Relaxed structures from a DFT study of an O vacancy near the interface of amorphous HfO2 on amorphous SiO2

They can include metastable forms and reference structures, such as a clean host or a free molecule. Learned potentials proposed many of the starting structures, and made any amorphous part.

A reaction's end (HHf40O149Si35, charge +1), relaxed in r2SCAN:
225
Lattice="11 0 0 0 11 0 0 0 24.3671" pbc="T T T"
O 7.027 3.704 0.079
Hf 8.033 7.358 0.133
Si 7.985 2.386 0.187
Hf 3.291 10.757 0.238
O 0.791 8.699 0.513
O 1.2 3.283 0.566
O 7.023 1.264 0.937
Hf 4.332 7.597 0.914
O 9.302 2.818 1.08
Hf 10.602 4.633 1.14
O 6.245 8.001 1.238
O 1.599 0.265 1.281
Hf 10.799 10.337 1.297
O 9.046 8.727 1.379
O 8.716 5.843 1.485
Hf 7.261 10.09 1.478
O 3.974 0.879 1.876
O 3.384 9.258 1.9
O 9.043 0.15 1.964
Hf 2.229 2.114 2.064
O 0.653 5.891 2.283
O 4.186 3.365 2.516
O 3.451 6.692 2.493
Hf 5.662 1.947 2.698
O 5.823 10.781 2.929
O 0.201 1.53 2.951
O 7.378 3.017 2.979
O 0.207 9.127 2.965
Hf 9.248 1.896 3.082
O 9.821 4.142 3.227
Hf 7.897 4.976 3.195
Hf 1.647 7.648 3.206
O 7.546 9.133 3.286
O 1.62 3.536 3.416
Hf 9.34 8.277 3.379
Hf 3.714 10.46 3.504
Hf 3.97 5.051 3.68
O 5.96 5.475 3.657
O 2.555 1.023 3.927
O 8.161 0.596 4.33
Hf 0.39 5.008 4.322
O 8.343 6.665 4.314
O 10.925 7.12 4.4
O 2.722 8.775 4.498
O 5.359 1.685 4.638
O 2.185 5.996 4.62
Hf 6.672 10.083 4.839
Hf 1.115 1.998 4.965
O 9.984 2.324 5.174
O 4.68 10.17 5.223
O 9.268 9.102 5.277
O 3.876 3.881 5.362
O 6.14 8.161 5.444
O 7.643 4.418 5.453
O 0.281 0.17 5.624
O 4.452 6.296 5.586
Hf 6.516 6.203 5.671
O 1.251 3.873 5.837
Hf 9.191 0.362 6.034
O 10.175 5.309 6.012
Hf 4.102 8.364 6.122
Hf 9.821 7.318 6.176
Hf 4.444 2.169 6.335
O 2.415 1.609 6.612
Hf 9.093 3.621 6.561
Hf 2.731 5.154 6.602
O 7.298 10.645 6.686
O 8.066 6.77 7.043
O 8.355 1.838 7.133
O 0.415 8.06 7.176
Hf 0.839 10.099 7.161
O 2.773 9.704 7.344
O 3.152 7.003 7.516
O 4.886 0.532 7.566
O 5.891 2.855 7.609
O 9.825 10.328 7.7
O 5.073 8.754 7.887
O 3.381 3.664 7.962
O 1.18 5.525 8.033
O 5.788 5.715 8.017
O 0.003 3.019 8.058
Hf 6.775 0.955 8.223
Hf 1.827 2.233 8.485
O 8.807 4.234 8.495
O 0.908 0.421 8.7
Hf 7.729 5.984 8.884
Hf 1.605 7.406 8.853
Hf 4.027 10.285 8.942
Hf 4.825 7.278 9.227
Hf 5.064 3.95 9.262
Hf 10.82 4.617 9.297
O 3.312 1.22 9.525
O 9.641 6.413 9.547
O 8.426 1.179 9.618
Hf 10.084 10.858 9.648
O 6.907 7.606 9.672
O 3.146 8.45 9.66
O 0.349 8.906 9.691
O 6.164 10.402 9.677
O 3.77 5.693 9.916
O 5.946 2.173 10.066
O 6.83 4.621 10.182
O 1.372 3.483 10.296
O 1.036 6.231 10.517
O 8.965 9.391 10.457
Hf 7.961 2.934 10.557
O 9.826 3.684 10.946
Hf 10.226 7.775 10.937
Hf 7.018 9.156 10.986
O 3.974 3.567 11.069
O 5.102 8.077 11.187
O 3.964 10.454 11.229
O 10.612 0.84 11.26
Hf 4.178 1.581 11.364
Hf 2.557 5.025 11.457
Hf 0.267 2.553 11.908
O 8.404 7.567 12.065
Si 4.3 9.15 12.121
H 8.713 0.022 12.186
O 2.342 1.751 12.315
O 7.82 2.415 12.43
O 7.775 10.824 12.356
O 0.214 7.804 12.61
O 5.488 1.252 12.816
O 1.015 4.287 12.973
O 3.41 5.897 13.007
O 5.689 9.493 13.014
Si 7.05 1.179 13.117
O 3.099 8.681 13.066
Si 8.197 7.403 13.684
Si 1.837 1.343 13.842
O 0.322 1.862 13.79
O 1.908 10.767 14.009
O 7.87 5.867 14.105
Si 0.039 7.582 14.192
Si 6.334 8.549 14.249
O 9.643 4.026 14.282
Si 0.22 4.496 14.423
Si 4.263 6.046 14.365
O 5.263 7.342 14.373
Si 2.395 9.304 14.397
O 9.488 7.957 14.518
O 5.046 4.633 14.574
O 7.392 1.027 14.673
O 0.311 6.081 14.65
O 2.82 2.089 14.861
O 1.122 8.502 14.944
Si 8.437 4.738 15.122
O 6.826 9.57 15.419
O 3.514 9.367 15.555
O 7.207 3.833 15.701
O 0.732 3.852 15.805
O 3.43 6.289 15.751
Si 5.597 3.934 15.941
Si 7.576 10.964 15.868
O 4.948 2.472 16.233
O 9.146 10.959 16.29
Si 3.405 1.999 16.369
O 9.155 5.407 16.405
O 3.112 0.526 16.931
O 0.304 1.433 16.878
Si 0.904 2.946 17.125
Si 3.398 9.958 17.061
O 6.809 0.406 17.211
O 5.072 4.843 17.194
Si 4.19 6.218 17.193
O 2.512 2.932 17.347
O 5.297 7.385 17.413
Si 9.992 0.679 17.486
O 4.769 9.862 17.826
O 2.37 9.065 17.926
Si 8.927 5.73 17.964
O 7.592 6.561 18.136
O 9.16 1.841 18.28
Si 6.168 10.407 18.294
O 3.098 6.482 18.357
O 0.176 3.5 18.47
O 10.172 6.593 18.499
O 7.041 9.06 18.536
Si 6.437 7.551 18.558
O 10.342 10.57 18.613
O 8.723 4.372 18.805
Si 2.588 7.887 19.032
Si 9.71 3.14 19.09
O 5.945 0.222 19.646
O 1.197 7.624 19.738
Si 10.659 7.242 19.886
O 5.895 7.148 20.035
Si 9.884 10.205 20.128
O 3.625 8.393 20.186
O 9.854 8.599 20.266
O 8.419 10.776 20.495
O 9.707 2.904 20.706
Si 7.03 0.541 20.775
O 7.231 2.13 20.81
O 10.47 6.16 21.087
Si 4.723 7.585 21.068
O 10.938 10.902 21.148
Si 8.382 2.889 21.646
O 3.956 6.308 21.706
O 7.829 4.356 22.024
O 6.367 0.06 22.158
O 5.412 8.557 22.197
Si 0.443 0.34 22.608
O 1.003 1.879 22.592
Si 10.665 6.578 22.643
O 1.041 7.501 22.585
O 5.203 4.233 22.656
O 2.6 4.126 22.778
Si 3.883 5.159 22.865
O 1.743 10.289 22.946
Si 6.124 9.749 23.033
O 8.555 2.071 23.055
Si 6.685 4.643 23.147
O 9.425 7.446 23.145
Si 1.973 2.818 23.511
Si 1.606 8.67 23.51
O 6.753 6.179 23.557
O 10.783 5.337 23.691
O 10.438 0.025 23.804
O 3.194 8.613 23.848
O 7.495 9.334 23.799
O 3.087 1.803 24.128
O 3.932 5.926 24.282
O 5.251 10.23 24.336

A reaction's end (HHf40O149Si35, charge +1), relaxed in HSE06:
225
Lattice="11 0 0 0 11 0 0 0 24.3671" pbc="T T T"
O 7.023 3.707 0.072
Hf 8.04 7.37 0.131
Si 7.983 2.396 0.184
Hf 3.304 10.774 0.23
O 0.786 8.731 0.497
O 1.197 3.288 0.555
O 7.027 1.276 0.933
Hf 4.34 7.619 0.901
O 9.302 2.835 1.064
Hf 10.61 4.65 1.136
O 6.254 8.024 1.221
O 1.623 0.269 1.279
Hf 10.816 10.362 1.3
O 9.042 8.738 1.381
O 8.734 5.851 1.472
Hf 7.274 10.104 1.472
O 3.985 0.902 1.865
O 3.42 9.284 1.882
O 9.05 0.166 1.95
Hf 2.232 2.123 2.055
O 0.667 5.9 2.281
O 4.194 3.394 2.513
O 3.46 6.721 2.48
Hf 5.664 1.968 2.683
O 0.208 1.525 2.924
O 5.837 10.807 2.915
O 7.39 3.027 2.96
O 0.218 9.131 2.952
Hf 9.265 1.907 3.068
O 9.835 4.153 3.21
Hf 7.912 4.977 3.176
Hf 1.66 7.657 3.215
O 7.565 9.169 3.289
O 1.606 3.533 3.405
Hf 9.355 8.301 3.387
Hf 3.723 10.48 3.492
O 5.986 5.514 3.617
Hf 4.002 5.087 3.668
O 2.566 1.045 3.914
O 8.196 0.615 4.327
Hf 0.413 5.023 4.304
O 8.349 6.688 4.293
O 10.937 7.133 4.395
O 2.736 8.797 4.486
O 5.366 1.7 4.62
O 2.211 6.015 4.606
Hf 6.682 10.13 4.824
Hf 1.132 2.022 4.958
O 10.006 2.347 5.155
O 4.692 10.177 5.198
O 3.887 3.917 5.339
O 9.309 9.102 5.287
O 7.656 4.443 5.399
O 6.173 8.205 5.436
O 0.296 0.194 5.593
O 4.505 6.316 5.572
Hf 6.57 6.259 5.619
O 1.271 3.905 5.821
Hf 9.217 0.386 6.037
O 10.194 5.323 5.986
Hf 4.141 8.376 6.12
Hf 9.844 7.321 6.188
Hf 4.45 2.213 6.313
Hf 9.095 3.656 6.518
O 2.433 1.655 6.599
Hf 2.753 5.17 6.596
O 7.328 10.684 6.665
O 8.075 6.76 7.039
O 8.393 1.87 7.124
Hf 0.866 10.089 7.099
O 0.455 8.053 7.159
O 2.798 9.684 7.332
O 4.888 0.576 7.508
O 3.195 7.013 7.498
O 5.911 2.897 7.577
O 9.878 10.34 7.689
O 5.094 8.755 7.882
O 3.412 3.692 7.956
O 1.228 5.55 8.037
O 0.055 3.028 8.065
O 5.802 5.735 8.108
Hf 6.78 1.019 8.172
O 8.861 4.271 8.429
Hf 1.858 2.236 8.495
O 0.981 0.4 8.613
Hf 1.687 7.434 8.829
Hf 7.77 5.975 8.912
Hf 4.026 10.341 8.909
Hf 5.119 3.99 9.248
Hf 10.844 4.63 9.264
Hf 4.899 7.344 9.29
O 9.711 6.442 9.45
O 3.348 1.254 9.528
O 6.12 10.479 9.518
O 8.447 1.097 9.605
Hf 10.177 10.829 9.644
O 6.929 7.597 9.695
O 3.232 8.496 9.694
O 0.437 8.917 9.664
O 5.985 2.187 10.035
O 3.803 5.784 9.962
O 6.915 4.577 10.185
O 1.402 3.562 10.316
O 1.073 6.289 10.511
O 9.089 9.34 10.499
Hf 7.991 2.833 10.59
Hf 7.097 9.355 10.778
O 9.825 3.695 10.914
Hf 10.349 7.723 10.908
O 10.905 0.947 11.046
O 4.013 3.625 11.024
O 5.269 8.315 11.345
O 3.993 10.55 11.273
Hf 4.206 1.647 11.393
Hf 2.596 5.06 11.44
Hf 0.281 2.62 11.909
O 8.602 7.189 11.985
Si 4.264 9.272 12.212
O 2.389 1.878 12.35
O 7.333 10.599 12.279
O 7.934 2.177 12.4
O 0.252 7.8 12.631
O 5.489 1.447 12.86
Si 7.022 0.992 13.044
O 0.992 4.355 13.011
O 3.46 5.87 13.039
O 2.971 8.667 12.982
Si 8.338 7.2 13.539
H 7.2 8.255 13.453
O 5.208 9.685 13.517
Si 1.858 1.402 13.838
O 0.328 1.862 13.766
O 2.015 10.829 13.982
O 7.742 5.889 14.22
Si 0.035 7.616 14.199
O 9.617 4.127 14.29
Si 2.353 9.325 14.346
Si 4.274 5.964 14.409
Si 6.005 8.664 14.432
Si 0.212 4.556 14.455
O 5.351 7.224 14.461
O 9.438 7.92 14.461
O 7.401 0.811 14.606
O 5.041 4.555 14.625
O 0.321 6.14 14.728
O 2.793 2.143 14.903
O 1.029 8.63 14.936
Si 8.4 4.736 15.185
O 3.445 9.277 15.546
O 6.97 9.355 15.499
O 7.204 3.79 15.749
O 0.698 3.87 15.827
O 3.447 6.241 15.784
Si 7.649 10.85 15.848
Si 5.589 3.868 15.995
O 4.932 2.417 16.303
O 9.204 10.898 16.29
Si 3.376 1.975 16.395
O 9.123 5.421 16.442
O 3.056 0.484 16.895
O 0.298 1.439 16.866
Si 3.363 9.923 17.034
Si 0.888 2.947 17.134
O 6.856 0.318 17.16
O 5.072 4.797 17.235
Si 4.191 6.168 17.234
O 2.491 2.907 17.379
Si 10.009 0.666 17.484
O 5.291 7.337 17.459
O 4.781 9.855 17.71
O 2.379 9.04 17.947
Si 8.924 5.724 18.007
O 7.597 6.554 18.199
O 9.157 1.825 18.257
Si 6.158 10.382 18.258
O 3.088 6.45 18.378
O 0.161 3.482 18.482
O 10.175 6.58 18.523
Si 6.424 7.519 18.608
O 6.991 9.034 18.586
O 10.375 10.581 18.623
O 8.716 4.351 18.812
Si 2.596 7.863 19.048
Si 9.696 3.114 19.09
O 5.932 0.248 19.574
O 1.205 7.613 19.75
Si 10.665 7.246 19.901
O 5.892 7.104 20.078
Si 9.885 10.214 20.125
O 3.645 8.377 20.181
O 9.867 8.61 20.258
O 8.406 10.775 20.441
Si 7.011 0.528 20.724
O 9.68 2.872 20.701
O 7.207 2.113 20.802
O 10.471 6.174 21.101
Si 4.716 7.565 21.091
O 10.914 10.915 21.16
Si 8.355 2.871 21.641
O 3.927 6.302 21.711
O 7.81 4.34 22.009
O 6.344 0.009 22.085
O 5.404 8.525 22.222
Si 0.449 0.358 22.606
O 1.016 1.891 22.574
O 1.039 7.529 22.581
O 5.201 4.245 22.658
Si 10.672 6.601 22.653
O 2.602 4.132 22.783
Si 3.88 5.162 22.875
O 1.748 10.306 22.93
O 8.53 2.064 23.05
Si 6.127 9.739 23.018
Si 6.685 4.645 23.143
O 9.43 7.464 23.144
Si 1.972 2.825 23.507
Si 1.603 8.697 23.503
O 6.774 6.176 23.555
O 10.8 5.366 23.695
O 10.458 0.06 23.812
O 3.187 8.634 23.848
O 7.498 9.345 23.785
O 3.084 1.817 24.126
O 3.94 5.94 24.281
O 5.256 10.251 24.304

A reaction's end (HHf40O149Si35, charge +1), relaxed in HSE06:
225
Lattice="11 0 0 0 11 0 0 0 24.3671" pbc="T T T"
O 7.015 3.694 0.074
Hf 8.024 7.357 0.129
Si 7.979 2.387 0.186
Hf 3.286 10.757 0.244
O 0.781 8.699 0.487
O 1.184 3.285 0.56
O 7.027 1.266 0.944
Hf 4.326 7.596 0.91
O 9.293 2.826 1.076
Hf 10.592 4.644 1.135
O 6.237 8.007 1.225
O 1.591 0.257 1.287
Hf 10.796 10.321 1.271
O 9.033 8.728 1.376
O 8.714 5.847 1.492
Hf 7.263 10.093 1.477
O 3.968 0.884 1.879
O 3.397 9.265 1.891
O 9.054 0.15 1.954
Hf 2.218 2.112 2.062
O 0.651 5.887 2.286
O 4.192 3.373 2.522
O 3.446 6.693 2.49
Hf 5.657 1.951 2.701
O 0.205 9.11 2.942
O 5.823 10.788 2.928
O 0.203 1.55 2.959
O 7.378 3.016 2.98
Hf 9.25 1.895 3.073
O 9.821 4.142 3.219
Hf 7.898 4.971 3.203
Hf 1.647 7.64 3.214
O 7.546 9.143 3.284
O 1.628 3.539 3.416
Hf 9.338 8.283 3.379
Hf 3.709 10.465 3.501
Hf 3.971 5.054 3.684
O 5.963 5.483 3.658
O 2.549 1.025 3.924
O 8.17 0.597 4.325
Hf 0.394 5.007 4.311
O 8.339 6.675 4.311
O 10.925 7.121 4.395
O 2.724 8.779 4.488
O 5.347 1.686 4.637
O 2.187 5.998 4.621
Hf 6.67 10.092 4.834
Hf 1.113 2.002 4.961
O 9.98 2.33 5.173
O 4.679 10.165 5.212
O 9.278 9.097 5.275
O 3.879 3.892 5.37
O 7.648 4.431 5.44
O 6.139 8.173 5.449
O 0.278 0.183 5.63
O 4.458 6.305 5.586
Hf 6.523 6.222 5.657
O 1.251 3.878 5.83
Hf 9.187 0.377 6.036
O 10.176 5.31 5.994
Hf 4.101 8.37 6.123
Hf 9.822 7.315 6.169
Hf 4.441 2.175 6.338
O 2.415 1.618 6.614
Hf 9.093 3.633 6.553
Hf 2.727 5.155 6.602
O 7.301 10.664 6.676
O 8.07 6.763 7.043
O 8.354 1.852 7.133
O 0.408 8.068 7.175
Hf 0.834 10.105 7.16
O 2.766 9.698 7.345
O 3.156 6.999 7.518
O 4.885 0.538 7.566
O 5.886 2.855 7.614
O 9.829 10.345 7.699
O 5.066 8.755 7.886
O 3.382 3.667 7.965
O 1.175 5.537 8.028
O 5.79 5.714 8.04
O 0.02 3.026 8.073
Hf 6.772 0.962 8.224
Hf 1.833 2.234 8.489
O 8.828 4.257 8.479
O 0.91 0.423 8.699
Hf 1.606 7.413 8.846
Hf 7.731 5.984 8.888
Hf 4.029 10.285 8.94
Hf 4.825 7.28 9.228
Hf 5.07 3.953 9.266
Hf 10.827 4.624 9.304
O 3.314 1.218 9.534
O 8.424 1.181 9.614
O 9.637 6.411 9.572
Hf 10.087 10.865 9.649
O 6.904 7.606 9.673
O 3.148 8.452 9.658
O 0.346 8.906 9.691
O 6.16 10.405 9.668
O 3.786 5.691 9.93
O 5.949 2.176 10.069
O 6.847 4.609 10.176
O 1.377 3.491 10.308
O 1.048 6.232 10.507
O 8.968 9.397 10.457
Hf 7.964 2.924 10.568
O 9.829 3.675 10.94
Hf 10.224 7.783 10.94
Hf 7.019 9.159 10.978
O 3.975 3.565 11.069
O 5.102 8.088 11.181
O 3.973 10.457 11.234
O 10.614 0.85 11.255
Hf 4.18 1.582 11.37
Hf 2.567 5.03 11.457
Hf 0.274 2.557 11.911
O 8.4 7.585 12.065
Si 4.307 9.154 12.123
H 8.712 0.022 12.191
O 2.345 1.752 12.331
O 7.82 2.412 12.437
O 7.774 10.828 12.35
O 0.209 7.778 12.612
O 5.495 1.25 12.816
O 1.005 4.288 12.981
O 3.414 5.892 13.017
O 5.701 9.484 13.01
Si 7.052 1.175 13.118
O 3.11 8.694 13.074
Si 8.2 7.399 13.68
Si 1.827 1.333 13.848
O 0.322 1.871 13.793
O 1.862 10.754 13.987
O 7.878 5.861 14.086
Si 0.037 7.568 14.193
Si 6.34 8.542 14.246
O 9.64 4.024 14.304
Si 0.216 4.489 14.434
Si 4.267 6.047 14.371
O 5.265 7.343 14.375
Si 2.38 9.31 14.393
O 9.488 7.949 14.513
O 5.048 4.636 14.581
O 7.401 1.017 14.67
O 0.305 6.073 14.662
O 2.815 2.039 14.884
O 1.121 8.488 14.937
Si 8.43 4.746 15.124
O 6.841 9.563 15.408
O 3.483 9.404 15.559
O 7.203 3.84 15.699
O 0.731 3.848 15.814
O 3.447 6.292 15.76
Si 5.595 3.932 15.944
Si 7.584 10.955 15.862
O 4.943 2.473 16.231
O 9.152 10.957 16.289
Si 3.407 1.992 16.387
O 9.124 5.438 16.403
O 0.309 1.43 16.877
O 3.132 0.534 16.992
Si 0.906 2.94 17.131
Si 3.393 9.962 17.076
O 6.809 0.388 17.199
O 5.07 4.83 17.2
Si 4.206 6.212 17.2
O 2.512 2.935 17.349
O 5.328 7.358 17.418
Si 9.999 0.675 17.482
O 4.779 9.829 17.808
O 2.373 9.066 17.941
Si 8.933 5.728 17.97
O 7.611 6.556 18.202
O 9.17 1.832 18.278
Si 6.169 10.391 18.281
O 3.117 6.489 18.359
O 0.185 3.481 18.481
O 10.186 6.577 18.499
O 7.043 9.052 18.539
Si 6.446 7.545 18.577
O 10.354 10.568 18.605
O 8.736 4.357 18.784
Si 2.595 7.883 19.038
Si 9.715 3.128 19.089
O 5.95 0.216 19.624
O 1.207 7.6 19.733
Si 10.667 7.235 19.882
O 5.89 7.157 20.048
Si 9.894 10.204 20.116
O 3.619 8.389 20.199
O 9.874 8.6 20.25
O 8.427 10.767 20.476
O 9.694 2.901 20.705
Si 7.034 0.523 20.755
O 7.229 2.11 20.807
O 10.464 6.167 21.089
Si 4.715 7.58 21.077
O 10.943 10.904 21.137
Si 8.37 2.878 21.643
O 3.952 6.298 21.703
O 7.81 4.34 22.016
O 6.37 0.028 22.128
O 5.4 8.539 22.215
Si 0.453 0.342 22.593
O 1.015 1.877 22.581
Si 10.658 6.591 22.642
O 1.032 7.514 22.571
O 5.195 4.229 22.657
O 2.599 4.122 22.784
Si 3.879 5.155 22.865
O 1.749 10.29 22.935
Si 6.117 9.742 23.029
O 8.543 2.07 23.055
Si 6.677 4.632 23.144
O 9.415 7.452 23.141
Si 1.966 2.819 23.515
Si 1.604 8.676 23.494
O 6.759 6.162 23.561
O 10.781 5.359 23.694
O 10.449 0.029 23.786
O 7.483 9.333 23.8
O 3.184 8.616 23.853
O 3.068 1.809 24.151
O 3.93 5.929 24.275
O 5.241 10.247 24.314
